Relaxed surfaces of LaMg4Al2 (P42/mnm)

Miller indices refer to the conventional cell with roughly a = 8.6 Å, c = 4.5 Å. A slab's termination, or an adsorbate's site, needn't be the most stable one. Unless it was free, the lattice is the bulk crystal's, which may come from another functional.

A (221) slab (20 Al, 10 La and 40 Mg atoms), relaxed in r2SCAN with the first 19 atoms held:
70
Lattice="12.0454 0 0 6.0227 10.9591 0 0 0 27.8086" pbc="T T F"
Mg 4.545 1.959 11.915
Mg 7.5 1.959 11.915
Al 6.023 4.352 12.441
La 12.045 9.562 12.852
Al 12.045 3.812 13.262
Mg 10.568 6.205 13.789
Mg 13.523 6.205 13.789
Al 3.503 0.515 14.11
Al 8.543 0.515 14.11
La 12.045 0.515 14.11
Mg 2.627 3.239 14.133
Mg 9.418 3.239 14.133
Mg 8.65 8.75 14.086
Mg 15.441 8.75 14.086
Mg 4.545 5.783 14.43
Mg 7.5 5.783 14.43
Al 6.023 8.177 14.957
La 6.023 2.427 15.368
Al 12.045 7.637 15.778
La 12.045 1.912 8.215
Al 6.023 6.992 8.509
Mg 7.559 9.396 8.852
Mg 16.531 9.396 8.852
Mg 3.398 1.043 8.958
Mg 8.647 1.043 8.958
Mg 8.709 6.467 8.953
Mg 15.382 6.467 8.953
Al 2.545 3.713 9.058
Al 9.501 3.713 9.058
La 6.023 3.804 9.183
Mg 10.554 9.053 9.363
Mg 13.537 9.053 9.363
Al 6.023 0.477 9.925
La 12.045 5.674 10.412
Al 6.023 10.922 10.757
Mg 1.489 2.381 11.312
Mg 10.557 2.381 11.312
Mg 3.417 4.921 11.533
Mg 8.629 4.921 11.533
Al 9.506 7.609 11.535
Al 14.585 7.609 11.535
Mg 8.681 10.362 11.601
Mg 15.409 10.362 11.601
La 6.023 7.627 11.704
Mg 10.539 9.995 16.369
Mg 13.552 9.995 16.369
La 12.045 4.404 16.518
Mg 2.703 1.62 16.614
Mg 9.343 1.62 16.614
Mg 9.431 7.039 16.608
Mg 14.66 7.039 16.608
Al 3.508 4.371 16.686
Al 8.537 4.371 16.686
Mg 7.496 9.661 16.925
Mg 16.594 9.661 16.925
Al 12.045 1.164 17.364
La 6.023 6.359 17.788
Al 6.023 0.595 18.283
Mg 4.531 2.964 18.895
Mg 7.514 2.964 18.895
Al 8.787 8.32 19.003
Al 15.304 8.32 19.003
La 12.045 8.233 19.091
Mg 3.344 0.059 19.249
Mg 8.702 0.059 19.249
Mg 1.568 2.723 19.246
Mg 10.478 2.723 19.246
Mg 9.358 5.564 19.237
Mg 14.733 5.564 19.237
Al 12.045 5.076 19.687

A (221) slab (20 Al, 10 La and 40 Mg atoms), relaxed in r2SCAN with the first 27 atoms held:
70
Lattice="12.0454 0 0 6.0227 10.9591 0 0 0 27.6927" pbc="T T F"
La 12.045 9.562 11.915
Al 12.045 3.812 12.325
Mg 10.568 6.205 12.852
Mg 13.523 6.205 12.852
Mg 8.65 8.75 13.149
Mg 15.441 8.75 13.149
Al 3.503 0.515 13.172
Al 8.543 0.515 13.172
La 12.045 0.515 13.172
Mg 2.627 3.239 13.196
Mg 9.418 3.239 13.196
Mg 4.545 5.783 13.493
Mg 7.5 5.783 13.493
Al 6.023 8.177 14.02
La 6.023 2.427 14.43
Al 12.045 7.637 14.841
Mg 10.568 10.03 15.368
Mg 13.523 10.03 15.368
Mg 2.627 1.615 15.665
Mg 9.418 1.615 15.665
Al 3.503 4.339 15.688
Al 8.543 4.339 15.688
La 12.045 4.339 15.688
Mg 9.418 7.064 15.712
Mg 14.673 7.064 15.712
Mg 7.5 9.608 16.009
Mg 16.591 9.608 16.009
Mg 3.358 0.991 8.036
Mg 8.688 0.991 8.036
Mg 8.631 6.464 8.13
Mg 15.46 6.464 8.13
Mg 7.586 9.257 8.07
Mg 16.505 9.257 8.07
Al 2.805 3.719 8.26
La 6.023 3.655 8.26
Al 9.24 3.719 8.26
Mg 10.543 9.022 8.387
Mg 13.548 9.022 8.387
Al 6.023 0.439 8.964
La 12.045 5.626 9.512
Al 6.023 10.799 9.913
Mg 1.48 2.342 10.323
Mg 10.565 2.342 10.323
Al 9.527 7.621 10.605
Al 14.564 7.621 10.605
Mg 3.393 4.94 10.697
Mg 8.652 4.94 10.697
La 6.023 7.57 10.731
Mg 8.726 10.371 10.674
Mg 15.364 10.371 10.674
Mg 4.519 1.968 10.927
Mg 7.526 1.968 10.927
Al 6.023 4.337 11.483
Al 12.045 1.037 16.584
La 6.023 6.369 16.757
Al 6.023 0.528 17.362
Mg 4.549 2.937 17.942
Mg 7.497 2.937 17.942
La 12.045 8.161 18.091
Al 8.605 8.267 18.22
Al 15.486 8.267 18.22
Mg 9.294 5.499 18.343
Mg 14.797 5.499 18.343
Mg 9.422 10.946 18.35
Mg 14.669 10.946 18.35
Mg 1.536 2.553 18.494
Mg 10.509 2.553 18.494
Al 12.045 4.971 18.851
La 6.023 9.976 19.119
Al 6.023 5.114 19.429

A (211) slab (16 Al, 8 La and 32 Mg atoms), relaxed in r2SCAN:
56
Lattice="9.6697 0 0 -4.3346 11.7297 0 0 0 26.4747" pbc="T T F"
Mg 5.306 1.226 7.78
Mg 2.534 10.199 8.133
Al 3.755 3.443 8.189
Mg 1.29 4.79 8.421
Al -0.898 3.091 8.694
Mg 0.691 7.926 8.708
La 1.599 0.997 8.929
Mg -1.529 5.891 9.026
Mg -2.329 8.932 9
La 4.224 6.846 9.051
Al -0.039 10.673 9.157
Al 4.858 10.095 9.588
Mg 6.121 3.717 9.653
Mg 7.631 0.867 9.834
Mg 2.978 3.935 10.818
Mg 4.582 1.256 10.881
Al 1.543 6.346 10.9
Al 6.45 5.971 11.357
Mg -0.921 7.632 11.534
Mg -1.521 10.704 11.66
Mg 5.732 8.679 11.827
La 2.102 9.681 11.791
La -0.605 3.778 11.864
Mg 9.412 0.022 12.015
Al 2.026 1.647 12.183
Al 6.847 1.21 12.606
Mg 3.865 6.476 12.574
Mg 5.451 3.708 12.772
Mg 0.884 6.742 13.703
Mg 2.47 3.974 13.901
Al -0.512 9.24 13.868
Al 4.309 8.803 14.292
Mg -3.076 10.428 14.46
Mg 0.604 1.771 14.648
La 6.94 6.672 14.611
La 4.233 0.769 14.683
Mg 3.522 11.476 14.815
Mg 7.257 2.818 14.941
Al -0.114 4.479 15.118
Al 4.792 4.104 15.575
Mg 1.754 9.194 15.594
Mg 3.357 6.515 15.657
Mg -1.296 9.583 16.641
Mg 0.214 6.733 16.821
Al 1.477 0.355 16.886
Al 2.04 11.506 17.317
La 2.112 3.604 17.424
Mg 7.864 4.559 17.448
Mg 8.665 1.518 17.475
La 4.737 9.453 17.546
Mg 5.645 2.524 17.767
Al -2.437 7.359 17.78
Mg 5.045 5.66 18.053
Mg 3.801 0.251 18.342
Al 2.58 7.007 18.286
Mg 1.03 9.224 18.695

A (110) slab (8 Al, 4 La and 16 Mg atoms), relaxed in r2SCAN with the first 11 atoms held:
28
Lattice="4.5779 0 0 0 12.0454 0 0 0 26.2079" pbc="T T F"
Mg 0 1.477 11.215
Mg 0 10.568 11.215
Al 2.289 6.023 11.323
Mg 2.289 3.395 12.365
Mg 2.289 8.65 12.365
La 2.289 0 13.843
Al 0 2.52 13.843
La 0 6.023 13.843
Al 0 9.525 13.843
Mg 2.289 3.395 15.32
Mg 2.289 8.65 15.32
Al 0 3.449 7.878
Al 0 8.597 7.878
La 2.289 6.023 8.033
La 0 0 8.069
Mg 2.289 2.601 9.196
Mg 2.289 9.444 9.196
Al 2.289 0 10.287
Mg 0 4.539 10.457
Mg 0 7.507 10.457
Al 2.289 6.023 16.433
Mg 0 1.492 16.498
Mg 0 10.553 16.498
Mg 0 4.492 17.187
Mg 0 7.554 17.187
Al 2.289 0 17.29
Mg 2.289 2.644 18.288
Mg 2.289 9.402 18.288

A (201) slab (16 Al, 8 La and 32 Mg atoms), relaxed in r2SCAN:
56
Lattice="8.5174 0 0 0 12.505 0 0 0 27.744" pbc="T T F"
Mg 7.749 8.646 7.772
Mg 7.104 11.773 7.806
Al 6.758 1.921 8.372
La 0.06 4.802 8.694
Al 1.563 7.691 8.798
Mg 0.899 1.271 8.969
Mg 1.131 10.579 8.99
Mg 5.676 7.103 9.344
Mg 5.097 4.016 9.355
Al 6.121 9.916 9.706
La 4.3 0.421 10.064
Al 2.543 3.226 10.179
Mg 2.974 6.032 10.522
Mg 3.424 9.206 10.454
Mg 7.649 12.061 10.916
Mg 7.141 2.61 11.053
Al 6.743 5.371 11.357
La 0.011 8.285 11.646
Al 1.79 11.29 11.676
Mg 1.391 1.585 12.103
Mg 0.877 4.664 12.135
Mg 5.107 7.442 12.488
Mg 5.588 10.556 12.481
Al 5.978 0.834 12.896
La 4.26 3.764 13.178
Al 2.528 6.685 13.34
Mg 2.878 9.515 13.617
Mg 3.396 0.125 13.665
Mg 7.655 2.904 14.079
Mg 7.137 6.02 14.127
Al 6.787 8.849 14.404
La 0.002 11.77 14.566
Al 1.72 2.195 14.848
Mg 1.329 4.978 15.263
Mg 0.848 8.093 15.256
Mg 5.649 1.444 15.641
Mg 5.135 10.87 15.609
Al 6.049 4.245 16.068
La 4.269 7.249 16.098
Al 2.484 10.163 16.387
Mg 2.883 0.419 16.691
Mg 3.39 3.473 16.828
Mg 7.232 9.502 17.222
Mg 7.682 6.328 17.29
Al 6.802 12.308 17.565
La 0.041 2.609 17.68
Al 1.862 5.618 18.039
Mg 1.418 8.432 18.4
Mg 0.838 11.518 18.389
Mg 5.157 1.758 18.775
Mg 5.39 4.955 18.754
Al 5.822 7.843 18.946
La 4.318 10.732 19.05
Al 2.499 1.109 19.372
Mg 2.845 3.762 19.938
Mg 3.49 6.889 19.972

A (301) slab (20 Al, 10 La and 40 Mg atoms), relaxed in r2SCAN:
70
Lattice="8.5174 0 0 0 16.1605 0 0 0 27.7039" pbc="T T F"
Mg 5.776 8.012 8.341
La 4.205 13.455 8.337
Mg 7.028 15.889 8.32
Al 5.95 10.732 8.47
Al 6.681 2.371 8.626
Mg 5.175 4.85 8.905
Mg 7.633 13.009 8.938
Mg 0.939 2.164 9.086
Mg 3.311 10.188 9.189
Mg 3.248 7.062 9.667
Mg 1.249 15.252 9.661
Al 1.642 12.436 9.905
Al 2.666 4.262 9.999
La 4.221 1.459 10.432
La 8.45 9.661 10.372
Al 6.674 6.663 10.644
Al 5.959 14.721 10.721
Mg 7.203 3.921 10.845
Mg 5.691 11.948 10.977
Mg 7.584 0.889 11.267
Mg 5.179 8.988 11.346
Mg 0.896 6.147 11.439
Mg 3.32 14.221 11.594
Mg 1.337 3.114 12.118
Al 2.531 8.431 12.098
Mg 2.903 11.239 12.063
Al 1.632 0.302 12.276
La 4.26 5.436 12.717
La 8.497 13.543 12.765
Al 5.99 2.543 13.054
Al 6.834 10.616 13.116
Mg 7.175 7.818 13.218
Mg 5.693 15.92 13.307
Mg 7.649 4.838 13.779
Mg 5.168 12.93 13.821
Mg 3.39 2.045 13.925
Mg 0.909 10.113 13.883
Mg 1.435 7.123 14.397
Mg 2.916 15.226 14.486
Al 2.575 12.428 14.588
Al 1.731 4.34 14.65
La 4.239 9.5 14.939
La 0.001 1.447 14.987
Al 5.891 6.581 15.428
Mg 5.595 3.77 15.586
Mg 7.161 11.804 15.641
Al 6.79 14.613 15.606
Mg 7.578 8.822 16.11
Mg 5.154 0.736 16.265
Mg 3.325 5.994 16.437
Mg 0.921 14.056 16.358
Mg 1.433 11.096 16.727
Mg 2.944 2.962 16.859
Al 1.7 8.323 16.983
Al 2.415 0.22 17.06
La 8.48 5.424 17.272
La 4.191 13.382 17.332
Al 6.924 2.621 17.705
Al 5.901 10.607 17.799
Mg 5.508 7.791 18.043
Mg 7.507 15.982 18.037
Mg 7.57 12.855 18.515
Mg 5.198 4.719 18.618
Mg 0.917 2.033 18.799
Mg 3.374 10.035 18.766
Al 2.422 4.512 19.078
Al 1.692 12.312 19.234
Mg 2.769 7.155 19.384
La 8.463 9.588 19.367
Mg 1.517 15.031 19.363

A (221) slab (40 Al, 20 La and 80 Mg atoms), relaxed in r2SCAN:
140
Lattice="12.505 0 0 0.9023 21.1126 0 0 0 28.2192" pbc="T T F"
La 1.675 0.909 8.214
Al 3.165 8.564 8.54
Al 9.922 19.233 8.504
Mg 7.255 0.208 8.919
Mg 10.382 0.599 8.863
Mg 4.045 5.967 8.889
Mg 5.957 13.969 8.95
Mg 3.432 18.638 8.94
Mg 12.759 19.013 8.857
Mg 11.782 3.446 8.953
Mg 9.185 8.067 8.973
Mg 5.974 8.342 9.022
Mg 1.439 10.682 8.969
Mg 4.453 11.091 9.016
Mg 10.73 16.635 8.989
Al 2.023 3.987 9.06
Al 5.37 20.661 9.07
La 0.426 7.033 9.171
Al 11.27 9.859 9.248
Al 8.584 14.8 9.238
La 7.112 17.716 9.162
Mg 8.655 3.04 9.324
Mg 7.236 5.652 9.321
Mg 2.849 13.613 9.284
Mg 1.402 16.226 9.308
Al 10.027 5.47 9.932
Al 4.207 16.065 9.894
La 4.966 2.719 10.405
La 11.641 13.277 10.393
Al 13.375 21.101 10.746
Al 6.576 10.487 10.901
Mg 1.377 2.446 11.326
Mg 9.461 10.387 11.293
Mg 8.052 12.977 11.28
Mg 3.705 20.96 11.328
Al 7.908 1.436 11.489
Mg 2.669 5.38 11.519
Al 5.459 5.913 11.467
Al 2.113 12.019 11.467
Al 12.179 16.448 11.493
Mg 6.873 20.482 11.533
Mg 10.701 2.049 11.606
Mg 7.501 7.914 11.611
Mg 12.712 9.929 11.63
Mg 4.905 12.658 11.592
Mg 9.402 15.959 11.634
Mg 1.669 18.499 11.594
La 3.742 8.929 11.741
La 10.47 19.495 11.702
Mg 6.285 15.475 11.836
Mg 12.037 4.903 11.897
Mg 10.625 7.555 11.858
Mg 4.803 18.089 11.862
Al 0.889 7.321 12.522
Al 7.575 17.937 12.509
La 8.378 4.607 12.826
La 2.591 15.166 12.79
Al 10.059 12.396 13.239
Al 3.337 1.839 13.303
Mg 6.169 1.681 13.717
Mg 4.748 4.306 13.698
Mg 12.893 12.269 13.7
Mg 11.443 14.867 13.719
La 0.451 0.248 14.11
Mg 9.266 1.251 14.083
Al 11.269 3.294 14.122
Mg 1.571 3.901 14.139
Mg 6.027 7.191 14.06
Al 8.853 7.702 14.117
La 7.155 10.804 14.11
Mg 3.505 11.798 14.055
Al 5.456 13.907 14.102
Mg 12.738 17.707 14.08
Al 3.041 18.315 14.097
Mg 5.044 20.358 14.137
Mg 10.805 9.81 14.164
Mg 8.282 14.417 14.159
Mg 2.866 6.741 14.5
Mg 1.416 9.339 14.519
Mg 9.561 17.303 14.521
Mg 8.141 19.927 14.503
Al 10.973 19.769 14.917
Al 4.251 9.213 14.981
La 11.719 6.443 15.429
La 5.931 17.002 15.393
Al 6.735 3.672 15.71
Al 0.916 14.287 15.697
Mg 2.272 16.706 16.322
Mg 9.507 3.52 16.357
Mg 8.025 6.133 16.384
Mg 3.685 14.053 16.361
La 3.84 2.114 16.517
La 10.568 12.68 16.478
Mg 0.136 3.109 16.625
Mg 4.908 5.65 16.585
Mg 9.404 8.951 16.627
Mg 1.598 11.679 16.589
Mg 6.808 13.694 16.608
Mg 3.608 19.559 16.613
Mg 7.437 1.127 16.686
Al 2.13 5.16 16.726
Mg 11.641 16.229 16.7
Al 6.402 20.173 16.73
Al 12.196 9.59 16.753
Al 8.851 15.695 16.752
Mg 10.604 0.649 16.891
Mg 6.257 8.632 16.94
Mg 4.849 11.221 16.926
Mg 12.933 19.163 16.894
Al 7.734 11.122 17.318
Al 0.935 0.507 17.474
La 2.669 8.331 17.826
La 9.343 18.89 17.814
Al 10.103 5.544 18.325
Al 4.283 16.139 18.287
Mg 0.403 5.383 18.912
Mg 11.461 7.995 18.935
Mg 7.074 15.957 18.898
Mg 5.654 18.569 18.896
Al 5.726 6.808 18.981
Al 3.039 11.749 18.971
La 1.379 14.575 19.048
Al 8.94 0.948 19.15
La 7.198 3.892 19.058
Mg 3.58 4.973 19.23
Mg 9.857 10.518 19.203
Mg 8.336 13.267 19.197
Mg 5.124 13.541 19.246
Al 12.287 17.621 19.159
Mg 6.153 0.288 19.3
Mg 10.877 2.971 19.279
Mg 8.353 7.64 19.269
Mg 12.871 10.926 19.251
Mg 10.264 15.641 19.33
Mg 2.528 18.163 19.266
Mg 1.55 2.595 19.362
Mg 3.927 21.01 19.356
Al 4.387 2.375 19.716
Al 11.145 13.044 19.679
La 12.635 20.699 20.005
